Relaxed structures from a DFT study of these cases:
- an O vacancy near the interface of amorphous Al2O3 on amorphous In3GaZn2O8
- an O vacancy with added 2 F near the interface of amorphous Al2O3 on amorphous In3GaZn2O8

They can include metastable forms and reference structures, such as a clean host or a free molecule. Learned potentials proposed many of the starting structures, and made any amorphous part.

A periodic cell (Al52F2Ga10In30O157Zn20), relaxed in HSE06:
271
Lattice="11 0 0 0 11 0 0 0 26.1985" pbc="T T T"
O 0.342 10.059 0.213
O 7.531 9.443 0.25
In 8.23 3.533 0.405
O 5.519 7.159 0.582
In 2.571 3.751 0.661
Zn 6.924 0.205 0.811
Zn 3.594 0.34 0.788
O 9.237 5.176 1.019
Ga 5.734 5.29 1.034
O 5.993 3.199 1.141
In 3.464 7.46 1.098
O 1.317 7.708 1.142
In 9.378 9.09 1.091
O 3.864 5.216 1.417
In 0.098 6.011 1.427
Zn 0.051 2.421 1.619
O 9.181 2.27 1.713
O 3.271 9.667 1.749
O 3.301 2.037 1.925
Zn 1.334 9.706 1.958
O 1.048 3.976 2.276
O 5.858 0.126 2.441
O 9.465 7.485 2.41
O 0.865 0.797 2.571
O 8.858 10.505 2.573
O 6.526 5.67 2.741
Zn 8.466 5.726 2.726
In 5.362 2.127 2.778
O 3.92 7.262 3.149
Zn 4.135 5.172 3.42
Ga 10.329 0.087 3.501
Ga 2.348 1.536 3.481
Zn 8.877 2.712 3.548
O 0.576 6.498 3.612
O 0.25 9.44 3.635
In 4.262 9.438 3.585
O 7.164 1.96 3.953
O 9.444 4.497 4.024
Ga 10.205 7.727 4.118
O 4.741 3.506 4.18
O 6.14 8.927 4.191
In 7.257 10.699 4.162
O 3.518 0.338 4.291
In 0.654 4.432 4.317
Zn 2.323 7.094 4.298
O 10.038 1.476 4.614
In 6.432 6.902 4.584
O 2.674 5.261 4.833
O 1.773 2.577 4.888
O 8.541 7.139 4.999
O 2.94 8.693 5.229
Zn 1.184 9.485 5.389
In 6.31 2.884 5.62
O 8.819 10.171 5.592
O 6.858 4.998 5.678
O 10.836 8.098 5.893
Zn 4.322 0.509 6.047
O 6.342 0.493 5.991
In 8.962 4.981 6.059
In 3.117 3.886 6.228
O 0.111 4.859 6.288
O 5.162 6.939 6.264
In 9.156 1.045 6.485
Zn 1.166 1.589 6.527
O 4.515 2.394 6.61
O 8.115 2.946 6.747
In 8.879 8.407 6.836
O 1.167 10.655 6.873
Zn 0.371 6.577 7.07
In 3.888 8.255 7.122
Zn 5.856 5.473 7.311
O 10.599 2.031 7.492
O 9.345 6.417 7.636
O 4.315 10.286 7.598
O 2.124 2.825 7.752
O 1.782 7.761 7.865
O 7.17 8.739 7.959
In 6.438 10.756 7.998
O 4.167 4.711 8.078
Ga 0.934 9.469 8.226
O 8.36 0.552 8.393
In 4.001 2.529 8.702
In 7.776 2.776 8.845
O 10.182 9.144 8.786
O 5.954 1.714 8.921
O 6.822 4.816 8.911
In 0.367 3.009 9.104
Zn 8.63 5.596 9.248
O 4.366 8.025 9.216
O 9.436 3.842 9.701
Zn 2.26 7.51 9.817
O 1.827 9.641 9.839
In 6.548 8.143 9.857
In 3.963 10.091 9.858
O 3.281 1.046 9.97
In 4.799 5.208 10.045
In 9.271 0.097 10.182
O 6.075 10.169 10.167
O 10.884 1.313 10.335
Ga 10.139 8.07 10.343
O 1.79 3.782 10.386
O 8.492 7.211 10.392
O 0.508 6.924 10.637
Zn 1.534 0.442 10.663
O 4.587 3.26 10.71
Zn 5.947 1.639 10.916
O 7.966 1.686 10.873
O 3.189 6.32 11.052
O 5.988 6.515 11.114
O 9.849 9.538 11.516
Ga 2.952 2.83 11.569
In 9.21 2.983 11.859
In 1.39 5.342 11.852
O 3.721 9.538 12.016
Zn 7.851 6.436 12.141
O 2.086 1.36 12.305
In 4.465 7.482 12.285
O 10.842 3.987 12.431
O 7.966 4.57 12.584
O 5.36 1.209 12.68
O 6.215 8.524 12.722
Zn 5.527 10.322 12.808
O 2.869 4.143 12.853
O 10.003 1.409 13.301
Ga 9.922 9.005 13.305
O 8.704 7.623 13.475
Ga 0.824 1.464 13.598
In 2.456 9.456 13.661
O 0.61 8.404 13.772
O 0.847 5.693 14.003
O 3.409 7.55 14.011
O 5.681 3.932 14.133
Ga 5.889 2.093 14.17
Al 10.925 4.236 14.155
Al 7.523 4.255 14.262
Zn 3.846 4.483 14.379
O 7.691 2.45 14.468
In 7.132 8.478 14.591
O 1.341 10.975 14.558
O 6.381 10.429 14.67
O 0.886 2.893 14.754
O 9.428 9.952 14.842
O 9.41 4.51 15.015
Al 0.715 7.094 14.968
In 9.108 1.091 15.197
O 7.283 5.779 15.304
O 3.044 9.398 15.732
O 5.216 1.567 15.866
O 4.045 5.801 15.899
O 10.173 7.242 15.892
Al 3.616 7.647 15.858
Al 8.951 5.934 15.995
O 5.621 7.691 15.968
O 3.024 3.536 16.25
O 1.909 6.89 16.216
Al 6.128 0.076 16.258
Al 5.779 5.87 16.348
Al 9.755 8.963 16.311
Al 1.8 10.546 16.262
Al 1.171 2.677 16.507
O 8.064 8.505 16.637
O 10.3 2.112 16.705
Al 2.397 5.204 16.695
O 7.788 0.451 16.795
O 1.994 1.169 16.887
Al 4.543 2.867 16.915
O 5.783 4.16 16.968
O 0.279 9.721 16.951
O 0.711 4.345 17.07
O 5.472 9.88 17.379
Al 9.579 3.513 17.492
Al 6.51 8.32 17.471
O 8.78 5.108 17.555
O 3.852 7.785 17.865
O 7.894 2.886 18.007
O 6.615 6.395 18.035
Al 7.018 4.448 18.226
O 2.579 10.297 18.221
Al 4.074 9.438 18.348
Al 7.864 1.199 18.389
O 4.23 2.026 18.428
O 2.588 5.326 18.45
Al 2.565 1.164 18.696
Al 0.838 9.637 18.684
O 1.432 2.575 18.84
Al 1.137 4.383 19.02
Al 2.741 6.977 18.965
O 6.434 0.592 19.212
O 10.204 3.501 19.197
O 1.359 8.028 19.197
O 6.831 8.645 19.215
O 10.151 9.094 19.295
O 9.318 0.893 19.362
F 5.565 4.438 19.439
O 0.091 5.786 19.431
O 0.749 0.203 19.594
Al 10.891 1.856 19.557
Al 7.221 7.001 19.703
Al 10.688 7.463 19.912
Al 5.065 1.568 19.998
F 7.796 4.565 19.951
Al 9.559 5.059 19.961
O 8.918 6.776 19.993
O 4.513 9.366 20.138
Al 6.346 10.04 20.32
Al 9.48 10.374 20.274
O 3.347 0.902 20.392
O 3.484 6.765 20.556
O 1.81 4.335 20.898
O 6.047 6.429 20.903
O 5.924 2.763 21.09
O 7.961 10.241 21.076
O 0.418 1.917 21.299
Al 5.908 4.604 21.271
Al 4.843 7.767 21.317
O 5.522 0.343 21.42
Al 0.925 0.204 21.484
Al 3.776 10.493 21.487
Al 2.897 5.519 21.641
O 0.126 7.441 21.629
O 2.055 9.85 21.567
O 9.84 4.658 21.658
O 10.386 10.418 21.763
O 6.173 8.804 21.949
Al 1.352 3.122 22.09
O 4.29 4.564 22.217
Al 6.494 1.629 22.372
Al 1.673 8.184 22.401
Al 0.093 5.778 22.562
O 3.609 8.296 22.572
O 8.161 2.265 22.714
Al 7.535 9.602 22.663
O 7.112 4.817 22.783
O 1.869 6.34 22.805
Al 8.747 4.064 22.934
O 2.728 2.409 23.011
O 0.648 4.076 23.349
O 3.936 10.916 23.315
O 0.978 0.416 23.458
Al 4.112 3.376 23.533
O 8.945 8.922 23.488
Al 10.421 10.014 23.458
O 6.971 0.079 23.569
O 5.548 2.361 23.73
O 9.812 5.92 23.794
Al 2.61 0.86 23.891
O 0.708 8.809 23.869
O 4.976 6.444 24.024
Al 6.516 5.749 24.191
Al 4.101 7.901 24.204
Al 8.573 1.56 24.302
Al 9.206 7.398 24.427
Al 5.365 10.798 24.359
O 9.806 0.327 24.597
O 9.318 3.377 24.585
O 7.507 7.11 24.812
O 5.34 9.091 24.809
Al 0.048 3.856 24.967
O 3.979 3.381 25.312
O 2.779 8.034 25.343
Al 0.508 0.602 25.38
O 2.324 0.633 25.571
Al 5.664 2.57 25.603
O 6.564 4.624 25.567
Al 0.979 8.405 25.63
O 7.447 1.792 25.66
O 10.214 7.792 25.809
Al 6.505 8.198 25.802
O 5.174 0.746 25.853
O 0.41 2.327 25.854
O 1.003 4.933 25.987
